Relaxed surfaces of Fe3GaSe2 (P63/mmc)

Miller indices refer to the conventional cell with roughly a = 4.0 Å, c = 15.4 Å. A slab's termination, or an adsorbate's site, needn't be the most stable one. Unless it was free, the lattice is the bulk crystal's, which may come from another functional.

A (0001) slab (6 Fe, 2 Ga and 4 Se atoms, net moment 15.6 μB), relaxed in RPBE:
12
Lattice="4.0117 0 0 -2.0058 3.4742 0 0 0 26.9408" pbc="T T F"
Se 2.006 1.158 6.22
Fe 0 0 7.258
Fe 2.006 1.158 8.644
Ga 0 2.316 8.644
Fe 0 0 10.029
Se 2.006 1.158 11.068
Se 0 2.316 15.873
Fe 0 0 16.911
Ga 2.006 1.158 18.297
Fe 0 2.316 18.297
Fe 0 0 19.683
Se 0 2.316 20.721

A (0001) slab with H added as an adsorbate (18 Fe, 6 Ga, 1 H and 12 Se atoms, net moment 42.1 μB), relaxed in RPBE with the first 24 atoms held:
37
Lattice="0 6.9484 0 -6.0175 3.4742 0 0 0 26.9408" pbc="T T F"
Se -2.006 1.158 4.97
Se -4.012 4.632 4.97
Se 0 4.632 4.97
Fe 0 0 6.008
Fe -2.006 3.474 6.008
Fe -4.012 6.948 6.008
Fe -2.006 1.158 7.394
Ga -4.012 2.316 7.394
Ga 0 2.316 7.394
Fe -4.012 4.632 7.394
Fe 0 4.632 7.394
Ga -2.006 5.79 7.394
Fe 0 0 8.779
Fe -2.006 3.474 8.779
Fe -4.012 6.948 8.779
Se -2.006 1.158 9.818
Se -4.012 4.632 9.818
Se 0 4.632 9.818
Se -4.012 2.316 14.623
Se 0 2.316 14.623
Se -2.006 5.79 14.623
Fe 0 0 15.661
Fe -2.006 3.474 15.661
Fe -4.012 6.948 15.661
Ga -2.009 1.16 16.979
Fe -4.032 2.328 16.979
Fe 0 2.293 16.979
Ga -4.008 4.634 16.979
Ga 0 4.628 16.979
Fe -1.986 5.802 16.979
Fe -2.006 3.474 18.169
Fe -4.012 6.948 18.169
Fe 0 0 18.486
Se -3.948 2.279 19.335
Se 0 2.39 19.334
Se -2.07 5.753 19.335
H 0 0 20.009
